Relaxed point defects in Na2LiGe3S4Se2 (P-1)

Each is one defect in a periodic cell, named by the atoms that it adds and removes. Nearby atoms may have rearranged, and its site needn't be the most stable one. Unless it was free, the lattice is the bulk crystal's, which may come from another functional.

One Ge vacancy (Ge17Li6Na12S24Se12, charge +2), relaxed in r2SCAN:
71
Lattice="-0.7456 -5.6322 -10.2447 -10.448 -7.9751 -0.0573 -10.7398 8.1786 -0.0742" pbc="T T T"
Na -7.979 -5.39 -10.222
S -16.233 -2.732 -9.647
Se -13.706 0.766 -9.515
S -12.455 -11.067 -9.423
Ge -18.248 -3.52 -9.387
S -9.124 -2.991 -9.424
Se -10.303 -7.55 -9.283
Se -17.377 -7.509 -9.29
Ge -11.199 -3.601 -9.322
Ge -4.055 -3.694 -9.188
Li -12.998 -8.727 -8.542
Li -9.652 -0.723 -8.363
Ge -11.557 -5.76 -8.273
Ge -18.585 -5.689 -8.31
Ge -4.432 -5.861 -8.204
S -6.46 -6.589 -8.033
Li -16.847 -0.937 -7.992
S -13.621 -6.32 -7.89
S -10.22 1.794 -7.881
Se -12.481 -2.294 -7.767
Se -8.708 -10.378 -7.692
Se -5.358 -2.426 -7.615
Na -14.971 -3.89 -6.977
Na -0.831 -3.992 -6.858
Na -7.969 -3.925 -6.883
S -17.502 -5.241 -6.353
S -10.469 -5.3 -6.312
S -3.386 -5.488 -6.208
S -15.651 -1.353 -5.861
S -8.658 -1.339 -5.937
S -11.945 -9.373 -5.819
Ge -18.821 -3.461 -5.769
Ge -11.784 -3.5 -5.765
Ge -4.651 -3.652 -5.641
Na -12.707 -6.734 -5.241
Na -16.384 1.293 -5.22
Na -9.316 1.302 -5.206
Ge -10.32 -1.921 -4.668
Ge -3.163 -2.027 -4.587
Ge -17.338 -1.935 -4.624
S -13.416 -4.143 -4.49
S -10.046 3.907 -4.472
S -6.272 -4.184 -4.317
S -18.606 -0.089 -4.125
S -11.576 -0.099 -4.095
S -4.513 -0.294 -3.907
Na -7.178 -1.53 -3.631
Na -21.06 -1.479 -3.488
Na -14.084 -1.593 -3.424
Se -9.619 -3.145 -2.667
Se -16.699 -3.143 -2.618
S -15.427 0.811 -2.551
S -11.726 -7.191 -2.521
S -8.367 0.847 -2.511
Se -2.603 -3.133 -2.379
Li -12.217 -4.524 -2.181
Ge -17.523 0.367 -2.164
Ge -10.456 0.351 -2.154
Ge -3.324 0.344 -2.108
Li -15.843 3.131 -2.004
Li -8.969 3.401 -2.021
Se -11.69 2.144 -1.15
Se -8.006 -5.967 -1.135
Ge -17.921 -1.763 -1.082
Ge -10.833 -1.788 -1.088
S -3.636 -1.762 -0.952
Se -4.659 1.917 -0.975
S -12.897 -2.417 -0.916
S -9.559 5.666 -0.893
Na -10.307 -7.835 -0.091
Na -14.145 0.112 -0.097

One Ge vacancy (Ge17Li6Na12S24Se12, charge -2), relaxed in r2SCAN:
71
Lattice="-0.7456 -5.6322 -10.2447 -10.448 -7.9751 -0.0573 -10.7398 8.1786 -0.0742" pbc="T T T"
Na -7.685 -5.499 -10.283
S -12.382 -11.089 -9.54
S -16.124 -2.997 -9.458
Ge -18.201 -3.56 -9.352
S -9.016 -3.071 -9.389
Se -10.267 -7.617 -9.268
Se -17.352 -7.489 -9.344
Ge -11.084 -3.686 -9.284
Ge -4.037 -3.645 -9.279
Se -14.015 0.649 -9.304
Li -16.596 -0.521 -8.644
Ge -18.586 -5.708 -8.302
Li -9.59 -0.816 -8.312
Li -13.112 -9.009 -8.182
Ge -11.492 -5.836 -8.239
Ge -4.39 -5.745 -8.151
S -13.57 -6.369 -7.907
S -10.196 1.701 -7.875
Se -8.717 -10.4 -7.72
S -6.473 -6.257 -7.721
Se -12.345 -2.336 -7.742
Se -5.168 -2.232 -7.715
Na -0.782 -4.003 -6.947
Na -14.942 -3.849 -6.942
Na -7.614 -3.824 -6.834
S -10.421 -5.4 -6.265
S -3.176 -5.325 -6.277
S -17.484 -5.239 -6.34
S -8.556 -1.346 -5.877
S -15.595 -1.203 -5.929
Ge -18.742 -3.395 -5.792
Ge -4.027 -3.21 -5.773
Ge -11.69 -3.564 -5.734
S -2.251 -1.913 -5.694
Na -12.985 -6.967 -5.224
Na -9.268 1.303 -5.177
Na -5.451 -6.599 -5.096
Ge -17.271 -1.792 -4.705
Ge -10.212 -1.978 -4.634
S -13.383 -4.135 -4.529
S -9.975 3.966 -4.516
S -5.681 -3.739 -4.439
S -18.566 0.015 -4.16
S -11.493 -0.157 -4.072
S -4.898 0.369 -3.995
Na -14.04 -1.53 -3.491
Na -6.858 -1.449 -3.404
Na -0.555 -1.93 -3.346
Se -16.636 -3.045 -2.707
S -11.895 -7.283 -2.633
Se -9.484 -3.158 -2.65
S -8.345 0.896 -2.505
S -15.421 0.953 -2.523
Ge -3.599 0.242 -2.28
Ge -17.5 0.432 -2.188
Se -13.326 4.625 -2.219
Ge -10.384 0.299 -2.1
Li -9.004 3.39 -2.101
Li -12.477 -4.839 -2.005
Li -4.939 -4.558 -2.013
Se -8.014 -5.998 -1.064
Ge -10.783 -1.862 -1.087
Ge -3.801 -1.905 -1.11
Ge -17.903 -1.723 -1.149
Se -11.611 2.091 -1.092
S -12.868 -2.411 -1.011
Se -4.582 2.113 -1.003
S -9.513 5.619 -0.944
S -5.906 -2.44 -0.76
Na -0.141 -0.072 -0.092
Na -14.102 0.119 -0.111

One Ge vacancy (Ge17Li6Na12S24Se12, charge -4), relaxed in r2SCAN:
71
Lattice="-0.7456 -5.6322 -10.2447 -10.448 -7.9751 -0.0573 -10.7398 8.1786 -0.0742" pbc="T T T"
Na -15.045 -5.467 -10.267
Na -11.795 2.187 -10.191
Ge -18.25 -3.372 -9.745
S -12.489 -11.116 -9.376
Se -17.398 -7.502 -9.375
S -9.032 -3.132 -9.362
S -16.083 -2.909 -9.421
Se -10.304 -7.589 -9.252
Ge -11.116 -3.681 -9.272
Ge -4.156 -3.752 -9.248
Li -5.695 -8.607 -9.06
Se -13.942 0.506 -9.067
Ge -18.585 -5.525 -8.479
Li -9.512 -0.702 -8.469
Ge -11.558 -5.826 -8.218
Li -13.082 -8.971 -8.078
Ge -4.393 -5.899 -8.128
S -10.156 1.725 -7.89
S -6.513 -6.367 -7.78
S -13.618 -6.333 -7.799
Se -19.467 -2.32 -7.83
Se -12.347 -2.305 -7.737
Se -5.274 -2.334 -7.607
Na -14.958 -3.774 -6.96
Na -7.801 -3.947 -6.88
Na -11.541 4.167 -6.942
S -17.426 -5.273 -6.463
S -10.426 -5.344 -6.278
S -3.351 -5.372 -6.13
S -11.934 -9.384 -5.86
Ge -18.677 -3.462 -5.89
S -8.575 -1.353 -5.883
S -15.485 -1.226 -5.768
Ge -11.716 -3.524 -5.721
Ge -4.602 -3.54 -5.618
Na -9.214 1.303 -5.276
Na -5.66 -6.805 -5.122
Na -12.561 -6.789 -4.895
Ge -17.225 -1.927 -4.709
Ge -10.229 -1.94 -4.618
S -13.379 -4.131 -4.498
Ge -3.146 -2.004 -4.488
S -9.883 3.918 -4.527
S -6.312 -4.146 -4.408
S -18.674 -0.223 -4.279
S -11.509 -0.101 -4.078
S -4.329 -0.248 -3.848
Na -21.138 -1.547 -3.466
Na -6.884 -1.5 -3.456
Na -14.083 -1.565 -3.379
Se -16.677 -3.14 -2.666
Se -9.51 -3.078 -2.612
Se -13.211 4.995 -2.623
S -10.883 -7.059 -2.472
S -8.333 0.927 -2.545
S -15.788 1.04 -2.426
Ge -17.871 0.408 -2.23
Li -8.916 3.405 -2.219
Ge -10.386 0.367 -2.126
Li -4.959 -4.335 -1.983
Li -12.382 -5.173 -1.591
Se -8.938 -6.373 -1.372
Ge -3.739 -1.087 -1.435
Ge -17.95 -1.774 -1.146
Ge -10.806 -1.777 -1.065
Se -11.618 2.15 -1.1
S -5.746 -2.195 -1.019
Se -4.517 2.087 -1.01
S -12.885 -2.32 -0.945
S -9.533 5.449 -0.886
Na -6.799 0.22 -0.108

One Ge vacancy (Ge17Li6Na12S24Se12, charge +1, atomic moments summing to 0.6 μB), relaxed in r2SCAN:
71
Lattice="-0.7456 -5.6322 -10.2447 -10.448 -7.9751 -0.0573 -10.7398 8.1786 -0.0742" pbc="T T T"
Na -7.845 -5.341 -10.242
S -16.21 -2.722 -9.656
Se -13.798 0.739 -9.457
S -12.485 -11.074 -9.431
Ge -18.224 -3.501 -9.405
S -9.097 -3.015 -9.384
Se -10.321 -7.56 -9.255
Se -17.349 -7.478 -9.306
Ge -11.171 -3.621 -9.283
Ge -4.097 -3.713 -9.217
Li -13.002 -8.769 -8.445
Li -9.65 -0.718 -8.389
Ge -18.561 -5.664 -8.321
Ge -4.458 -5.867 -8.186
Ge -11.573 -5.773 -8.24
S -6.509 -6.552 -7.962
Li -16.835 -0.891 -8.012
S -13.648 -6.301 -7.886
S -10.19 1.806 -7.885
Se -8.683 -10.371 -7.699
Se -5.417 -2.423 -7.684
Se -12.455 -2.295 -7.742
Na -14.969 -3.851 -6.999
Na -7.967 -3.956 -6.854
Na -0.847 -3.972 -6.859
S -17.471 -5.231 -6.362
S -10.495 -5.327 -6.271
S -3.407 -5.443 -6.215
S -11.989 -9.358 -5.893
S -15.647 -1.316 -5.87
S -8.667 -1.345 -5.929
Ge -18.789 -3.45 -5.778
Ge -4.683 -3.599 -5.691
Ge -11.79 -3.511 -5.731
Na -12.784 -6.769 -5.198
Na -5.663 -6.843 -5.158
Na -9.302 1.304 -5.211
Ge -3.145 -2.107 -4.588
Ge -17.326 -1.91 -4.629
Ge -10.315 -1.927 -4.644
S -13.442 -4.135 -4.477
S -10.016 3.914 -4.497
S -6.301 -4.175 -4.359
S -18.618 -0.087 -4.117
S -11.561 -0.092 -4.073
S -4.503 -0.374 -3.857
Na -7.153 -1.538 -3.62
Na -21.152 -1.513 -3.492
Na -14.08 -1.561 -3.426
Se -13.224 4.775 -2.783
Se -16.677 -3.113 -2.627
Se -9.599 -3.124 -2.641
S -15.434 0.847 -2.562
S -11.746 -7.239 -2.498
S -8.356 0.857 -2.504
Ge -17.528 0.398 -2.165
Li -15.559 3.263 -2.235
Li -12.381 -4.638 -2.058
Ge -10.438 0.351 -2.127
Ge -3.33 0.21 -2.027
Li -8.989 3.403 -2.042
Se -8.044 -5.985 -1.111
Ge -10.835 -1.79 -1.068
Ge -17.907 -1.74 -1.09
Se -11.647 2.157 -1.115
Se -4.595 1.984 -1.05
S -12.906 -2.392 -0.919
S -9.533 5.646 -0.882
S -3.762 -1.698 -0.813
Na -10.36 -7.868 -0.083
Na -14.132 0.161 -0.112

One Ge vacancy (Ge17Li6Na12S24Se12, charge -1, atomic moments summing to 0.6 μB), relaxed in r2SCAN:
71
Lattice="-0.7456 -5.6322 -10.2447 -10.448 -7.9751 -0.0573 -10.7398 8.1786 -0.0742" pbc="T T T"
Na -7.754 -5.519 -10.267
S -12.371 -11.075 -9.531
S -16.115 -2.984 -9.485
Ge -18.196 -3.558 -9.365
S -9.05 -3.049 -9.399
Se -10.259 -7.566 -9.291
Se -17.349 -7.504 -9.34
Ge -4.013 -3.667 -9.289
Ge -11.119 -3.648 -9.269
Se -13.982 0.618 -9.336
Li -16.637 -0.565 -8.585
Ge -18.567 -5.708 -8.307
Li -9.586 -0.796 -8.307
Li -13.14 -8.991 -8.179
Ge -11.505 -5.815 -8.238
Ge -4.387 -5.768 -8.177
S -13.573 -6.38 -7.9
S -10.181 1.714 -7.879
Se -8.694 -10.386 -7.731
S -6.464 -6.268 -7.737
Se -12.371 -2.309 -7.723
Se -5.157 -2.267 -7.72
Na -14.951 -3.839 -6.951
Na -11.495 4.17 -7.009
Na -7.647 -3.818 -6.855
S -10.431 -5.374 -6.271
S -3.166 -5.373 -6.307
S -17.469 -5.238 -6.347
S -8.562 -1.349 -5.86
S -15.597 -1.202 -5.921
Ge -18.729 -3.396 -5.803
Ge -4.02 -3.26 -5.792
Ge -11.709 -3.549 -5.722
S -2.258 -1.97 -5.618
Na -12.947 -6.942 -5.236
Na -9.261 1.309 -5.182
Na -5.454 -6.613 -5.1
Ge -17.271 -1.802 -4.697
Ge -10.236 -1.954 -4.628
S -13.393 -4.145 -4.518
S -9.963 3.968 -4.523
S -5.624 -3.742 -4.395
S -18.579 -0.001 -4.157
S -11.524 -0.124 -4.096
S -4.874 0.32 -4.018
Na -14.056 -1.529 -3.49
Na -6.891 -1.452 -3.405
Na -0.354 -1.875 -3.325
Se -16.643 -3.058 -2.697
S -11.872 -7.294 -2.626
Se -9.51 -3.118 -2.63
S -15.429 0.944 -2.529
S -8.39 0.916 -2.492
Ge -3.568 0.239 -2.321
Se -13.311 4.639 -2.324
Ge -17.51 0.427 -2.188
Ge -10.44 0.342 -2.124
Li -8.968 3.424 -2.117
Li -12.443 -4.804 -2.009
Li -4.958 -4.658 -1.959
Se -8.008 -5.985 -1.077
Ge -3.801 -1.919 -1.086
Ge -10.815 -1.823 -1.081
Ge -17.898 -1.726 -1.142
Se -11.696 2.102 -1.058
S -12.887 -2.41 -1.003
Se -4.577 2.042 -1.01
S -9.517 5.63 -0.94
S -5.887 -2.46 -0.759
Na -0.077 -0.031 -0.074
Na -14.152 0.091 -0.091

One Ge vacancy (Ge17Li6Na12S24Se12, charge -3, atomic moments summing to 0.7 μB), loosely relaxed in r2SCAN:
71
Lattice="-0.7456 -5.6322 -10.2447 -10.448 -7.9751 -0.0573 -10.7398 8.1786 -0.0742" pbc="T T T"
Na -15.038 -5.458 -10.263
Na -11.691 2.258 -10.202
Ge -18.254 -3.368 -9.73
S -12.455 -11.097 -9.354
Se -17.391 -7.491 -9.367
S -9.042 -3.117 -9.356
S -16.087 -2.871 -9.436
Se -14.038 0.661 -9.408
Ge -11.133 -3.657 -9.268
Se -10.291 -7.56 -9.248
Ge -4.094 -3.769 -9.199
Li -5.783 -8.614 -9.034
Ge -18.577 -5.522 -8.466
Li -9.521 -0.692 -8.469
Ge -11.561 -5.804 -8.213
Li -13.037 -8.921 -8.116
Ge -4.412 -5.887 -8.108
S -10.154 1.738 -7.881
S -6.514 -6.386 -7.767
S -13.615 -6.336 -7.797
Se -19.457 -2.301 -7.819
Se -12.37 -2.279 -7.739
Se -5.27 -2.345 -7.637
Na -14.968 -3.769 -6.966
Na -7.833 -3.949 -6.871
Na -11.501 4.161 -6.927
S -17.428 -5.265 -6.453
S -10.43 -5.321 -6.277
S -3.339 -5.424 -6.132
S -11.91 -9.372 -5.861
Ge -18.673 -3.453 -5.879
S -8.579 -1.35 -5.891
S -15.464 -1.227 -5.75
Ge -11.735 -3.511 -5.721
Ge -4.59 -3.569 -5.633
Na -9.218 1.308 -5.266
Na -5.663 -6.823 -5.098
Na -12.544 -6.78 -4.892
Ge -17.208 -1.932 -4.697
Ge -10.241 -1.931 -4.629
S -13.388 -4.141 -4.496
Ge -3.118 -2.022 -4.525
S -9.881 3.933 -4.514
S -6.291 -4.143 -4.409
S -18.651 -0.225 -4.269
S -11.522 -0.098 -4.075
S -4.336 -0.299 -3.827
Na -21.101 -1.517 -3.458
Na -6.95 -1.498 -3.499
Na -14.071 -1.582 -3.361
Se -16.678 -3.148 -2.642
Se -9.525 -3.067 -2.619
S -10.848 -7.035 -2.484
Se -2.502 -3.095 -2.502
S -8.35 0.922 -2.53
S -15.77 1.049 -2.417
Ge -17.851 0.412 -2.22
Li -8.9 3.419 -2.213
Ge -10.409 0.368 -2.122
Li -5.005 -4.414 -1.936
Li -12.275 -5.153 -1.604
Ge -3.873 -1.12 -1.461
Se -8.9 -6.341 -1.377
Ge -17.946 -1.766 -1.135
Ge -10.813 -1.779 -1.056
Se -11.639 2.148 -1.091
S -5.819 -2.19 -1.031
Se -4.355 1.668 -1.049
S -12.883 -2.364 -0.926
S -9.533 5.466 -0.877
Na -6.948 0.17 -0.053

One Se vacancy (Ge18Li6Na12S24Se11, charge +2), loosely relaxed in r2SCAN:
71
Lattice="-0.7456 -5.6322 -10.2447 -10.448 -7.9751 -0.0573 -10.7398 8.1786 -0.0742" pbc="T T T"
Na -21.855 -5.43 -10.365
Na -14.871 -5.512 -10.317
Na -7.938 -5.507 -10.244
S -16.145 -2.952 -9.492
S -12.393 -11.11 -9.436
S -9.055 -3.011 -9.443
Se -10.264 -7.551 -9.295
Se -17.362 -7.534 -9.278
Ge -18.212 -3.595 -9.318
Ge -11.138 -3.589 -9.348
Se -14.004 0.566 -9.323
Ge -3.993 -3.734 -9.209
Li -12.913 -8.651 -8.806
Ge -18.592 -5.746 -8.262
Ge -11.5 -5.743 -8.288
Li -9.617 -0.786 -8.284
Ge -4.472 -5.84 -8.107
Li -16.738 -0.873 -8.088
S -13.556 -6.322 -7.891
S -6.531 -6.384 -7.782
Se -12.385 -2.265 -7.778
S -10.218 1.721 -7.841
Se -8.663 -10.383 -7.689
Se -5.263 -2.385 -7.612
Na -14.934 -3.887 -6.964
Na -7.927 -3.894 -6.902
Na -11.508 4.154 -6.945
S -17.488 -5.26 -6.319
S -10.397 -5.272 -6.334
S -3.333 -5.449 -6.144
S -11.89 -9.302 -5.937
S -15.615 -1.314 -5.869
S -8.538 -1.314 -5.894
Ge -11.692 -3.457 -5.778
Ge -18.773 -3.446 -5.762
Ge -4.677 -3.713 -5.618
Na -12.576 -6.632 -5.243
Na -16.358 1.306 -5.159
Na -9.28 1.317 -5.179
Ge -3.346 -1.744 -5.128
Ge -10.22 -1.901 -4.662
Ge -17.286 -1.918 -4.623
S -13.336 -4.083 -4.506
S -10.027 3.96 -4.488
S -6.288 -4.174 -4.315
S -4.5 -0.04 -4.166
S -18.57 -0.083 -4.106
S -11.52 -0.096 -4.109
Na -20.995 -1.46 -3.485
Na -7.049 -1.493 -3.487
Na -14.046 -1.528 -3.444
Se -9.562 -3.13 -2.659
S -11.666 -7.222 -2.573
Se -16.644 -3.13 -2.615
S -15.412 0.875 -2.515
S -8.344 0.909 -2.513
Li -12.169 -4.517 -2.238
Ge -3.273 0.255 -2.244
Ge -10.424 0.402 -2.166
Ge -17.489 0.361 -2.136
Li -8.94 3.403 -2.038
Li -16.083 3.144 -1.734
Se -11.666 2.19 -1.157
Se -7.959 -5.977 -1.078
Ge -17.898 -1.777 -1.075
Ge -10.774 -1.752 -1.112
S -5.842 -2.463 -1
S -12.84 -2.407 -0.951
Se -4.587 1.857 -1.012
Ge -3.932 -1.636 -0.856
S -9.538 5.643 -0.904

One Se vacancy (Ge18Li6Na12S24Se11, charge -2), relaxed in r2SCAN:
71
Lattice="-0.7456 -5.6322 -10.2447 -10.448 -7.9751 -0.0573 -10.7398 8.1786 -0.0742" pbc="T T T"
Na -11.499 2.508 -10.294
Na -8.02 -5.565 -10.227
Ge -11.138 -3.39 -9.699
S -16.123 -2.995 -9.511
S -12.447 -11.121 -9.394
Se -10.378 -7.528 -9.385
Se -17.305 -7.476 -9.314
Ge -18.2 -3.579 -9.346
S -8.918 -3.018 -9.3
Ge -4.076 -3.711 -9.207
Se -13.974 0.513 -9.232
Li -12.901 -8.556 -8.913
Ge -11.468 -5.564 -8.452
Li -16.674 -0.72 -8.389
Ge -18.588 -5.731 -8.283
Ge -4.471 -5.862 -8.156
S -13.543 -6.224 -7.98
Li -9.673 -1.022 -8.043
S -10.198 1.694 -7.856
S -6.532 -6.414 -7.772
Se -8.689 -10.377 -7.739
Se -12.25 -2.295 -7.728
Se -5.334 -2.398 -7.64
Na -14.813 -3.836 -7.014
Na -0.836 -3.992 -6.861
Na -7.899 -3.941 -6.86
S -10.377 -5.383 -6.398
S -17.481 -5.241 -6.345
S -3.362 -5.408 -6.196
S -15.656 -1.303 -5.922
S -11.899 -9.418 -5.778
Ge -11.588 -3.562 -5.796
Ge -18.811 -3.448 -5.8
S -8.471 -1.328 -5.822
Ge -4.638 -3.578 -5.639
Na -12.634 -6.774 -5.336
Na -16.345 1.353 -5.202
Na -9.3 1.26 -5.088
Ge -17.321 -1.897 -4.676
Ge -10.206 -1.964 -4.647
S -13.291 -4.163 -4.549
Ge -3.13 -2.041 -4.521
S -10.036 3.922 -4.549
S -6.296 -4.17 -4.376
S -11.575 -0.243 -4.266
S -18.593 -0.063 -4.116
S -4.433 -0.221 -3.99
Na -13.98 -1.577 -3.541
Na -21.105 -1.507 -3.462
Na -7.097 -1.508 -3.31
Se -16.602 -3.067 -2.663
Se -9.623 -3.068 -2.598
S -15.413 0.934 -2.551
Se -13.26 4.908 -2.563
S -11.714 -7.164 -2.498
S -8.582 0.9 -2.398
Li -12.176 -4.505 -2.262
Ge -17.482 0.412 -2.167
Ge -10.867 0.843 -2.177
Li -5.274 -4.697 -1.963
Ge -3.331 0.289 -2.05
Li -8.503 3.198 -1.51
Ge -10.907 -1.505 -1.223
Se -7.978 -5.969 -1.087
Ge -17.863 -1.734 -1.1
S -12.924 -2.448 -1.018
Ge -3.739 -1.856 -0.977
Se -4.617 2.02 -1.007
S -9.472 5.613 -0.947
S -5.822 -2.425 -0.838
Na -14.221 -0.053 -0.093

One Se vacancy (Ge18Li6Na12S24Se11, charge -1, atomic moments summing to 0.6 μB), relaxed in r2SCAN:
71
Lattice="-0.7456 -5.6322 -10.2447 -10.448 -7.9751 -0.0573 -10.7398 8.1786 -0.0742" pbc="T T T"
Na -15.026 -5.677 -10.289
Na -11.512 2.52 -10.309
Na -7.884 -5.601 -10.242
Ge -11.166 -3.569 -9.644
S -16.119 -3.011 -9.515
S -12.454 -11.109 -9.4
Ge -18.199 -3.589 -9.363
S -9.005 -3.064 -9.412
Se -10.332 -7.585 -9.279
Se -17.352 -7.51 -9.312
Se -13.981 0.522 -9.254
Ge -4.08 -3.711 -9.219
Li -12.93 -8.632 -8.796
Ge -11.492 -5.661 -8.357
Li -16.683 -0.727 -8.393
Ge -18.604 -5.734 -8.29
Ge -4.473 -5.86 -8.168
Li -9.706 -0.953 -8.16
S -13.564 -6.262 -7.919
S -10.216 1.701 -7.86
S -6.538 -6.404 -7.784
Se -12.311 -2.289 -7.828
Se -8.67 -10.392 -7.742
Se -5.348 -2.392 -7.66
Na -14.893 -3.835 -7.01
Na -0.834 -3.977 -6.861
Na -7.893 -3.937 -6.877
S -17.482 -5.246 -6.354
S -10.412 -5.287 -6.347
S -3.362 -5.403 -6.213
S -15.639 -1.279 -5.925
S -8.563 -1.321 -5.863
S -11.917 -9.387 -5.812
Ge -11.676 -3.463 -5.807
Ge -18.794 -3.443 -5.797
Ge -4.637 -3.574 -5.662
Na -12.649 -6.739 -5.257
Na -16.346 1.364 -5.207
Na -9.274 1.304 -5.126
Ge -17.303 -1.888 -4.682
Ge -10.266 -1.878 -4.623
S -13.349 -4.088 -4.55
Ge -3.138 -2.022 -4.544
S -10.017 3.931 -4.534
S -6.3 -4.167 -4.405
S -18.59 -0.062 -4.127
S -11.528 -0.076 -4.065
S -4.448 -0.208 -4.009
Na -21.116 -1.485 -3.485
Na -14.011 -1.5 -3.508
Na -7.031 -1.58 -3.377
Se -16.601 -3.068 -2.663
Se -9.614 -3.098 -2.637
Se -13.251 4.921 -2.591
S -11.738 -7.141 -2.508
S -15.418 0.924 -2.543
S -8.368 0.861 -2.462
Li -12.234 -4.534 -2.229
Ge -17.493 0.409 -2.175
Ge -3.353 0.289 -2.061
Li -5.261 -4.71 -1.976
Ge -10.537 0.669 -2.01
Li -8.495 3.247 -1.638
Se -7.986 -5.973 -1.096
Ge -17.885 -1.737 -1.114
Ge -10.805 -1.632 -1.124
S -12.866 -2.397 -0.972
Ge -3.743 -1.862 -0.997
Se -4.613 2.044 -1.022
S -9.492 5.598 -0.953
S -5.823 -2.445 -0.853

One S vacancy (Ge18Li6Na12S23Se12, charge +2), relaxed in r2SCAN:
71
Lattice="-0.7456 -5.6322 -10.2447 -10.448 -7.9751 -0.0573 -10.7398 8.1786 -0.0742" pbc="T T T"
Na -14.873 -5.515 -10.321
S -9.104 -3.069 -9.48
S -12.421 -11.075 -9.392
Ge -4.032 -3.755 -9.373
S -16.119 -2.975 -9.431
Se -10.273 -7.584 -9.325
Se -17.281 -7.46 -9.288
Ge -11.174 -3.677 -9.317
Ge -18.205 -3.568 -9.313
Se -14.009 0.43 -9.2
Li -13.129 -8.664 -9
Li -9.624 -0.801 -8.359
Ge -4.483 -5.897 -8.267
Ge -11.522 -5.832 -8.255
Ge -18.567 -5.715 -8.249
Li -16.723 -0.771 -8.198
Se -5.323 -2.376 -7.854
S -10.187 1.696 -7.871
S -13.566 -6.464 -7.841
Se -12.411 -2.341 -7.761
Se -8.687 -10.347 -7.719
S -6.543 -6.316 -7.748
Na -11.462 4.041 -7.059
Na -7.973 -3.867 -7.044
Na -14.971 -3.887 -6.927
S -3.274 -5.455 -6.365
S -10.427 -5.353 -6.297
S -17.529 -5.215 -6.273
Ge -4.365 -3.543 -6.064
S -15.64 -1.261 -5.903
S -8.55 -1.34 -5.912
Ge -11.714 -3.519 -5.762
Ge -18.806 -3.371 -5.779
Na -12.731 -6.692 -5.178
Na -9.339 1.348 -5.201
Na -16.256 1.385 -5.179
Ge -10.234 -1.93 -4.683
Ge -17.308 -1.839 -4.648
S -10.123 4.081 -4.565
S -13.387 -4.1 -4.509
S -5.793 -3.72 -4.29
Ge -3.858 -2.417 -4.089
S -11.532 -0.113 -4.14
S -18.578 -0.006 -4.1
S -4.438 -0.257 -3.991
Na -14.067 -1.473 -3.5
Na -7.12 -1.342 -3.413
Na -21.016 -1.481 -3.279
Se -16.632 -3.057 -2.657
Se -9.528 -3.126 -2.686
S -11.675 -7.237 -2.591
S -15.404 0.988 -2.534
S -8.394 1.001 -2.55
Se -13.227 4.872 -2.494
Li -12.321 -4.598 -2.23
Ge -10.443 0.392 -2.19
Ge -3.276 0.212 -2.055
Ge -17.471 0.441 -2.147
Li -8.948 3.425 -1.963
Li -15.875 3.304 -1.582
Se -4.504 2.066 -1.174
Se -7.953 -5.936 -1.06
S -12.851 -2.37 -1.051
Ge -10.759 -1.768 -1.147
Ge -17.834 -1.709 -1.079
Se -11.732 2.094 -1.1
S -5.835 -2.423 -0.921
Ge -3.746 -1.896 -0.905
S -9.456 5.653 -0.833
Na -21.063 0.276 -0.161
Na -7.128 0.07 -0.045

One S vacancy (Ge18Li6Na12S23Se12, charge -2), relaxed in r2SCAN:
71
Lattice="-0.7456 -5.6322 -10.2447 -10.448 -7.9751 -0.0573 -10.7398 8.1786 -0.0742" pbc="T T T"
Na -14.877 -5.548 -10.328
S -9.043 -3.058 -9.464
S -16.135 -3.004 -9.478
S -12.445 -11.057 -9.396
Ge -18.212 -3.587 -9.35
Se -14.026 0.7 -9.409
Se -17.361 -7.552 -9.295
Se -10.24 -7.559 -9.325
Ge -11.117 -3.651 -9.35
Ge -4.12 -3.595 -9.147
Li -5.846 -8.667 -8.822
Li -9.573 -0.792 -8.372
Ge -11.497 -5.804 -8.291
Ge -18.595 -5.74 -8.303
Ge -4.445 -5.768 -8.147
Li -13.024 -8.997 -7.99
S -13.547 -6.36 -7.858
S -10.212 1.696 -7.861
S -6.53 -6.349 -7.816
Se -12.37 -2.286 -7.819
Se -8.764 -10.472 -7.72
Se -5.174 -2.254 -7.46
Na -14.951 -3.843 -6.981
Na -7.719 -3.887 -6.914
Na -0.887 -4.026 -6.803
S -10.362 -5.272 -6.367
S -17.48 -5.269 -6.349
S -3.324 -5.473 -6.189
S -8.55 -1.352 -5.895
S -15.601 -1.276 -5.893
S -11.885 -9.452 -5.83
Ge -11.724 -3.505 -5.803
Ge -18.774 -3.446 -5.786
Ge -4.452 -3.543 -5.476
Na -12.412 -6.784 -5.178
Na -5.601 -6.809 -5.166
Na -9.264 1.288 -5.197
Ge -10.238 -1.952 -4.674
Ge -17.279 -1.878 -4.685
S -13.384 -4.153 -4.599
S -9.962 3.91 -4.452
S -6.259 -4.209 -4.4
Ge -3.17 -1.783 -4.36
S -18.587 -0.075 -4.116
S -11.506 -0.124 -4.113
Na -14.05 -1.566 -3.496
Na -10.475 -9.634 -3.375
Na -7.027 -1.682 -3.385
Se -9.561 -3.153 -2.676
Se -16.642 -3.113 -2.679
Ge -3.713 0.525 -2.657
S -11.888 -7.216 -2.512
S -15.404 0.92 -2.537
S -8.311 0.853 -2.546
Se -13.258 4.898 -2.518
Ge -10.38 0.32 -2.157
Ge -17.475 0.404 -2.171
Li -5.088 -4.548 -2.114
Li -8.941 3.382 -2.052
Li -12.465 -4.92 -1.627
Ge -3.788 -1.593 -1.246
Se -11.599 2.143 -1.181
Se -8.014 -6.026 -1.068
Ge -17.868 -1.751 -1.121
Ge -10.806 -1.824 -1.11
S -12.883 -2.377 -1.009
S -5.84 -2.42 -0.928
S -9.497 5.643 -0.92
Se -4.639 2.27 -0.832
Na -6.915 0.137 -0.077
Na -0.181 -0.014 -0.022
